Relaxed structures from a DFT study of a Si dangling bond (backed by three Si) near the interface of HfO2/SiO2 on Si(001) (model 2)

They can include metastable forms and reference structures, such as a clean host or a free molecule. Learned potentials proposed many of the starting structures, and made any amorphous part.

A periodic cell (H7Hf66O260Si244, charge -1), relaxed in HSE06:
577
Lattice="10.8885 10.8885 0 -10.8885 10.8885 0 -0.2638 -0.329 39.0348" pbc="T T T"
O -2.937 7.981 0.215
O 7.946 7.979 0.216
O 2.73 8.065 0.282
O 2.732 18.954 0.285
O -8.215 13.463 0.378
O 2.662 13.461 0.378
Si -1.827 14.422 0.454
Si 1.644 6.892 0.625
Si -1.878 9.184 0.579
Si 9.016 9.161 0.576
Si -3.433 12.608 0.641
Si 1.644 17.779 0.62
Si -4.052 6.883 0.689
Si 7.355 12.509 0.665
Si -4.027 17.731 0.704
Si -1.919 3.432 0.755
Si -7.049 9.184 0.756
Si 3.835 9.184 0.764
Si -9.301 12.31 0.75
Si 1.533 12.342 0.766
Si -7.12 14.588 0.826
Si 3.738 14.595 0.818
Si -0.121 8.025 1.754
Si -0.122 18.899 1.76
Si -2.867 5.238 1.926
Si -5.384 13.4 1.853
Si 5.458 13.399 1.873
Si -0.203 13.468 1.917
Si -2.814 16.053 1.871
Si -0.113 2.523 1.975
Si 2.647 10.73 2.042
Si -2.803 10.786 2.039
Si 2.625 5.305 2.08
Si -5.523 8.031 2.095
Si 5.367 8.012 2.085
Si -8.212 10.725 2.058
Si 8.086 10.746 2.057
Si 2.605 16.191 2.086
Si -1.428 6.633 3.209
Si -1.447 17.494 3.188
Si 1.21 9.339 3.274
Si -6.777 12.098 3.304
Si 4.081 12.076 3.315
Si -4.182 14.818 3.306
Si 1.176 14.805 3.324
Si 6.687 14.801 3.329
Si 1.213 20.225 3.266
Si 1.211 3.937 3.351
Si 4.021 6.622 3.418
Si -4.18 9.441 3.392
Si 6.688 9.418 3.404
Si -1.355 12.04 3.374
Si 9.517 12.026 3.395
Si 4.016 17.511 3.407
Si -2.781 7.999 4.63
Si -2.791 13.439 4.637
Si -8.218 13.451 4.634
Si 2.649 13.456 4.623
Si -2.777 18.87 4.621
Si -0.13 5.305 4.682
Si 2.596 8.005 4.663
Si -0.061 10.671 4.73
Si 8.092 13.435 4.662
Si -5.525 16.122 4.728
Si 5.357 16.133 4.733
Si -0.132 16.192 4.671
Si 2.598 18.894 4.665
Si -0.05 21.555 4.734
Si 5.34 10.743 4.763
Si -5.539 10.75 4.759
Si -1.464 3.919 6.037
Si -4.144 6.636 6.015
Si 1.26 6.64 6.034
Si -6.928 9.359 6.044
Si -9.562 12.073 6.014
Si -4.141 12.112 6.049
Si 1.321 12.068 6.011
Si -1.467 14.806 6.025
Si -4.148 17.52 6.012
Si 1.256 17.525 6.026
Si -1.448 20.211 6.05
Si -1.443 9.327 6.057
Si 3.955 9.353 6.051
Si 6.735 12.101 6.059
Si -6.905 14.794 6.068
Si 3.976 14.787 6.059
Si -0.063 2.545 7.357
Si -2.815 5.279 7.4
Si 2.618 5.282 7.399
Si -5.539 7.983 7.369
Si -0.086 7.977 7.416
Si 5.351 7.979 7.369
Si -8.255 10.72 7.419
Si -2.81 10.717 7.393
Si 2.63 10.722 7.419
Si 8.08 10.711 7.395
Si -0.065 13.436 7.35
Si -5.509 13.45 7.414
Si 5.373 13.451 7.416
Si -2.812 16.166 7.394
Si 2.619 16.173 7.394
Si -0.083 18.866 7.411
Si 1.268 3.91 8.743
Si -4.176 9.337 8.731
Si 6.711 9.333 8.733
Si -6.869 12.073 8.744
Si -1.431 12.087 8.726
Si 4.016 12.071 8.746
Si 9.455 12.084 8.728
Si 1.269 14.798 8.737
Si -1.451 6.62 8.761
Si 3.99 6.638 8.76
Si 1.266 9.349 8.769
Si -4.158 14.824 8.778
Si 6.728 14.822 8.78
Si -1.452 17.51 8.755
Si 3.99 17.527 8.758
Si 1.267 20.238 8.767
Si -0.108 5.25 10.109
Si -2.816 7.982 10.108
Si 2.637 8.005 10.141
Si -5.526 10.695 10.087
Si -0.133 10.69 10.099
Si 5.363 10.695 10.087
Si -8.227 13.448 10.075
Si 2.66 13.45 10.075
Si -2.749 13.472 10.113
Si 8.138 13.471 10.114
Si -0.105 16.141 10.104
Si -5.536 16.174 10.13
Si 5.351 16.175 10.131
Si -2.815 18.869 10.107
Si 2.638 18.893 10.141
Si -0.132 21.577 10.1
Si 1.229 6.62 11.449
Si -9.624 12.073 11.355
Si -4.126 12.06 11.375
Si 1.264 12.073 11.355
Si 6.762 12.059 11.377
Si 1.229 17.509 11.447
Si -4.162 6.637 11.49
Si -1.493 9.338 11.5
Si -6.869 9.372 11.498
Si 4.019 9.372 11.498
Si -6.875 14.785 11.476
Si 4.013 14.785 11.476
Si -4.161 17.525 11.489
Si -1.492 20.226 11.5
Si -1.417 3.937 11.555
Si -1.415 14.827 11.552
Si 0.022 2.512 12.804
Si 2.602 5.27 12.78
Si -0.148 7.942 12.848
Si -2.858 10.743 12.831
Si 8.031 10.742 12.832
Si -8.305 10.771 12.752
Si 2.584 10.772 12.751
Si -5.442 13.382 12.751
Si 0.022 13.401 12.803
Si 5.446 13.383 12.752
Si 2.602 16.159 12.78
Si -0.147 18.83 12.848
Si -2.841 5.294 12.916
Si -5.47 8.031 12.863
Si 5.419 8.031 12.862
Si -2.84 16.182 12.915
Si 4.002 6.622 14.085
Si 1.259 9.357 14.08
Si -6.918 12.135 14.074
Si -1.398 12.068 14.105
Si 3.97 12.136 14.075
Si 9.491 12.067 14.107
Si 4.002 17.51 14.085
Si 1.259 20.245 14.081
Si 1.378 3.843 14.22
Si -4.156 14.699 14.226
Si 1.378 14.731 14.219
Si 6.731 14.699 14.227
Si -1.542 6.687 14.344
Si -4.226 9.478 14.307
Si 6.663 9.477 14.307
Si -1.542 17.575 14.344
Si -5.928 15.779 15.3
Si 4.959 15.779 15.301
Si -0.345 4.928 15.367
Si -8.082 8.169 15.357
Si 2.806 8.169 15.357
Si -0.24 10.533 15.424
Si -7.495 13.997 15.409
Si 3.393 13.997 15.409
Si -0.345 15.817 15.367
Si -0.24 21.421 15.425
Si -2.505 2.661 15.533
Si -6.013 10.538 15.526
Si 4.875 10.538 15.526
Si -2.505 13.55 15.532
Si -2.607 8.459 15.681
Si 8.281 8.459 15.681
O -1.459 3.859 15.896
O -7.019 9.296 15.89
O 3.869 9.296 15.889
O -1.459 14.748 15.896
O -1.357 9.465 15.999
O -1.357 20.352 16
O 2.087 7.473 16.64
H -10.479 11.165 16.606
H 0.41 11.167 16.604
O 2.087 18.361 16.641
H 5.264 5.24 16.717
O 0.436 5.351 16.712
H 5.263 16.129 16.718
O 0.437 16.239 16.711
O -2.832 12.788 16.938
O 8.056 12.788 16.939
O -5.831 11.283 16.976
O 5.057 11.283 16.977
O -7.093 13.591 16.981
O 3.795 13.591 16.981
O -3.319 8.323 17.173
O 7.568 8.322 17.173
Si 1.186 6.484 17.519
Si 1.186 17.372 17.518
Si -6.239 12.565 17.891
Si 4.649 12.565 17.892
O 0.023 7.364 18.21
O 0.023 18.251 18.209
Si -3.278 12.346 18.431
Si 7.61 12.346 18.431
O 2.126 5.638 18.538
O -3.306 10.709 18.502
O 7.583 10.709 18.502
O 2.126 16.526 18.538
Si -3.311 9.098 18.601
Si 7.577 9.098 18.601
O -4.804 12.945 18.588
O 6.084 12.944 18.588
O -6.983 7.417 19.078
O 3.907 7.416 19.079
O -7.294 12.371 19.137
O 3.594 12.37 19.138
O -2.009 8.589 19.434
O -6.755 9.948 19.395
O 4.132 9.947 19.396
O -2.009 19.477 19.433
O -2.244 2.027 19.548
O -4.571 8.547 19.495
O 6.318 8.548 19.496
O -2.244 12.916 19.549
Si -0.546 7.901 19.605
Si -0.547 18.789 19.604
Si 3.068 6.183 19.713
Si 3.069 17.071 19.713
Si -6.142 8.542 19.872
Si 4.747 8.541 19.872
Si -7.261 11.213 20.231
Si 3.627 11.213 20.231
O 4.163 5.156 20.27
O 0.562 8.782 20.31
O 4.164 16.046 20.268
O 0.562 19.67 20.309
O -0.422 3.796 20.579
O -0.925 6.596 20.559
O -0.422 14.683 20.58
O -0.925 17.484 20.558
Si -1.244 2.393 20.807
O -4.119 5.798 20.775
Si -1.244 13.28 20.807
O -4.121 16.688 20.774
O 2.019 6.576 20.913
O 2.019 17.464 20.913
O -0.16 1.148 20.998
O -8.669 10.777 20.955
O 2.22 10.777 20.956
O -0.161 12.036 20.998
Si -5.48 15.998 21.297
Si 5.409 15.998 21.296
O -6.645 8.372 21.422
O 4.243 8.372 21.423
O -6.305 11.557 21.471
O 4.584 11.557 21.471
Hf -2.633 6.715 21.682
Hf 1.953 8.513 21.728
O -5.318 14.452 21.688
O 5.569 14.452 21.688
Hf -2.634 17.604 21.681
Hf 1.953 19.401 21.727
Hf 0.238 5.243 21.826
O -3.9 10.474 21.754
O 6.988 10.475 21.754
Hf 0.237 16.132 21.826
Si -9.878 11.437 21.926
Si 1.01 11.437 21.927
O -2.11 2.44 22.185
O -2.109 13.327 22.186
O -1.794 8.655 22.266
O -1.794 19.543 22.265
Si -5.211 11.101 22.525
Si 5.677 11.102 22.525
O -4.074 7.95 22.639
O 6.814 7.95 22.639
Si -3.205 9.35 22.701
Si 7.684 9.35 22.7
O -10.211 10.024 22.704
O 0.678 10.025 22.705
O -1.699 5.452 22.789
O -5.815 5.752 22.808
O 5.074 5.752 22.808
O -1.7 16.341 22.788
O -9.237 12.482 22.93
O 1.65 12.483 22.93
O 0.573 7.366 22.983
O 0.572 18.254 22.983
O -0.011 3.731 23.084
O 2.027 5.028 23.136
O -0.012 14.621 23.086
O 2.027 15.916 23.135
O -7.971 8.187 23.527
O 2.918 8.187 23.528
O -4.836 12.372 23.471
O 6.052 12.373 23.471
Hf -5.97 7.725 23.634
Hf 4.919 7.724 23.634
Hf -5.485 14.424 23.624
Hf 5.403 14.425 23.624
O -5.524 9.97 23.672
O 5.365 9.971 23.673
Hf -1.776 3.326 23.926
Hf -1.777 14.213 23.927
Hf -0.505 8.86 24.047
Hf -0.506 19.748 24.045
Hf 1.613 3.199 24.133
O -2.814 10.022 24.119
O 8.075 10.022 24.118
Hf 1.612 14.088 24.134
O -3.691 3.983 24.277
O -7.211 13.709 24.326
O 3.677 13.708 24.326
O -3.69 14.871 24.278
Hf 1.961 6.566 24.477
Hf 1.961 17.454 24.477
O -1.928 7.721 24.984
O -1.928 18.609 24.983
O -0.13 2.415 25.215
O 3.819 6.557 25.188
Hf -4.209 11.284 25.241
Hf 6.68 11.284 25.241
O -0.131 13.302 25.216
O 3.819 17.445 25.187
O -4.744 7.52 25.287
O 6.145 7.52 25.288
O -2.621 12.747 25.273
O 8.268 12.748 25.272
O 0.656 5.229 25.371
O 0.058 10.248 25.442
O 0.657 16.117 25.372
O 0.058 21.136 25.44
O 0.659 7.828 25.617
O 0.659 18.716 25.616
O -1.792 4.486 25.91
O -5.667 15.268 25.864
O 5.221 15.267 25.863
O -1.792 15.374 25.91
Hf -0.911 6.342 26.135
O -5.062 12.859 26.137
O 5.827 12.858 26.139
Hf -0.911 17.229 26.135
O 2.044 3.336 26.151
O 2.043 14.222 26.153
Hf -1.08 0.836 26.302
Hf -1.081 11.724 26.305
Hf -3.714 3.605 26.4
Hf -3.371 8.564 26.432
Hf 7.518 8.563 26.432
Hf -6.963 13.643 26.427
Hf 3.925 13.64 26.428
Hf -3.714 14.494 26.402
O -5.181 10.046 26.451
O 5.709 10.046 26.452
O -2.676 10.494 26.561
O 8.213 10.494 26.56
Hf -5.715 6.3 26.769
Hf 5.173 6.3 26.771
Hf 0.224 3.708 27.033
Hf 0.223 14.595 27.034
O -7.793 8.802 27.233
O 3.096 8.801 27.236
Hf -9.689 9.425 27.18
Hf 1.2 9.427 27.182
O -7.538 11.875 27.276
O 3.348 11.871 27.275
O -4.043 5.233 27.534
O -1.912 7.563 27.482
O -4.044 16.121 27.536
O -1.911 18.45 27.481
O -1.149 2.326 27.691
O -1.151 13.214 27.694
O -4.597 7.775 27.834
O 6.292 7.775 27.835
O 0.073 0.064 27.894
O -0.194 5.538 27.874
O 0.071 10.952 27.897
O -0.195 16.425 27.874
Hf -6.4 10.133 28.143
Hf 4.49 10.133 28.143
O 3.835 6.214 28.263
O -3.655 13.687 28.307
O 7.237 13.688 28.305
O -7.014 14.402 28.332
O 3.873 14.398 28.332
O 3.834 17.1 28.261
O 1.116 2.726 28.543
O 0.748 7.998 28.481
O 1.114 13.612 28.544
O 0.748 18.884 28.479
O -4.427 10.127 29.079
O 6.464 10.127 29.081
O -8.571 10.029 29.211
O 2.318 10.032 29.214
Hf -7.986 12.794 29.189
Hf 2.9 12.79 29.19
Hf -0.966 7.117 29.309
Hf -8.167 7.727 29.287
Hf 2.722 7.73 29.29
Hf -0.965 18.003 29.308
O -6.279 11.732 29.444
O 4.613 11.734 29.44
Hf -0.369 1.38 29.463
Hf -3.719 4.494 29.526
Hf -0.372 12.268 29.467
Hf -3.72 15.38 29.53
O -6.421 8.616 29.639
O 4.469 8.617 29.642
Hf -4.279 12.163 29.586
Hf 6.612 12.164 29.582
O -2.271 11.657 29.664
O 8.621 11.657 29.659
O -2.016 5.445 29.767
O -2.017 16.332 29.768
Hf -4.472 8.14 29.869
Hf 6.418 8.14 29.871
Hf 4.136 4.796 30.025
O -4.949 6.037 29.991
O 5.94 6.038 29.993
Hf 4.135 15.68 30.023
O -2.338 8.429 30.081
O -2.336 19.318 30.078
O -5.235 14.093 30.269
O 5.657 14.093 30.266
O 2.72 6.053 30.536
O -9.373 12.141 30.502
O 1.513 12.14 30.505
O 2.722 16.94 30.535
O 2.901 3.285 30.821
O -0.385 10.491 30.823
O 10.507 10.491 30.819
O 2.902 14.17 30.821
O -0.162 6.43 31.013
O -0.161 17.318 31.011
O -0.388 2.84 31.053
O 1.809 8.231 31.107
O -0.391 13.726 31.058
O 1.811 19.118 31.104
Hf -9.252 10.198 31.208
Hf 1.635 10.2 31.213
Hf -2.365 10.321 31.277
Hf 8.527 10.321 31.27
O -3.035 3.793 31.364
O -3.038 14.68 31.367
O -3.881 11.995 31.522
O 7.013 11.995 31.517
Hf -1.187 4.709 31.585
Hf -1.188 15.598 31.588
O -4.107 9.181 31.677
O 6.79 9.179 31.679
Hf 1.387 2.728 32.038
Hf 1.387 13.614 32.042
O -7.51 10.385 32.085
O 3.384 10.384 32.08
O 4.96 15.649 32.14
O -5.931 15.653 32.141
Hf 1.548 6.531 32.274
Hf -4.748 13.771 32.329
Hf 6.144 13.771 32.323
Hf 1.549 17.418 32.272
O 0.801 4.582 32.491
O 0.802 15.471 32.487
O -5.531 7.442 32.631
O 5.362 7.446 32.636
O -9.741 11.644 32.929
O 1.154 11.637 32.931
O -6.213 12.52 32.869
O 4.681 12.522 32.856
Si -4.705 8.747 33.136
Si 6.189 8.75 33.138
Si -6.144 6.017 33.177
Si 4.746 6.021 33.179
O -2.043 10.344 33.244
O 8.855 10.348 33.239
O -1.879 5.359 33.295
Si -6.69 11.047 33.293
Si 4.204 11.051 33.285
O -1.878 16.256 33.292
O 3.178 6.234 33.373
O 3.178 17.116 33.374
O 0.58 7.592 33.619
O 0.581 18.487 33.612
O -5.561 9.97 33.749
O 5.335 9.977 33.746
O -3.488 8.426 34.158
O 7.404 8.44 34.168
O -4.339 14.222 34.188
O 6.554 14.217 34.187
O 1.596 2.632 34.401
Si -9.203 11.828 34.449
O 1.594 13.521 34.391
O -5.269 5.767 34.497
O 5.616 5.77 34.5
Si 1.694 11.827 34.451
Si -2.35 9.53 34.617
Si 8.551 9.539 34.612
O -7.714 11.259 34.572
O 3.188 11.269 34.567
Si -1.644 5.14 34.866
Si -1.645 16.031 34.865
O -0.689 3.818 35.02
O -0.69 14.709 35.006
Si 0.033 7.643 35.12
Si 0.036 18.531 35.115
Si -4.494 4.544 35.217
O -0.978 8.904 35.227
Si -4.496 15.436 35.222
O -0.971 19.797 35.227
O -0.866 6.366 35.535
Si 0.801 14.46 35.549
O -0.862 17.257 35.529
Si 0.806 3.574 35.554
O -3.011 4.966 35.695
O -10.114 11.295 35.654
O 0.803 11.285 35.661
O -3.014 15.867 35.688
O 1.628 4.912 35.79
O -3.012 10.363 35.847
O 7.906 10.392 35.843
O 1.627 15.798 35.783
O 1.324 7.541 36.13
O 1.329 18.43 36.123
O 5.483 15.15 36.513
O -5.412 15.154 36.513
Si 1.93 6.174 36.783
Si 1.928 17.059 36.774
O 0.735 2.663 36.881
O 0.74 13.545 36.868
Si 0.243 1.122 37.021
O 3.545 6.179 36.964
O -1.355 11.924 37.043
Si 0.239 12.008 37.017
O 3.546 17.062 36.955
O -1.354 1.063 37.109
Si -2.542 10.854 37.317
Si 8.354 10.858 37.324
Si 4.688 5.185 37.58
Si 4.685 16.07 37.572
O -3.745 11.56 38.147
O 7.132 11.566 38.14
O 1.14 5.89 38.181
O -1.895 9.63 38.19
O 8.987 9.634 38.197
O 1.147 16.782 38.175
O -10.016 11.344 38.339
O 0.847 11.356 38.35
H -1.81 3.486 38.403
O -5.126 6.054 38.399
O 5.762 6.056 38.41
O 3.94 4.11 38.496
O 3.948 14.994 38.494
H -6.689 9.444 38.578
H 4.198 9.447 38.587
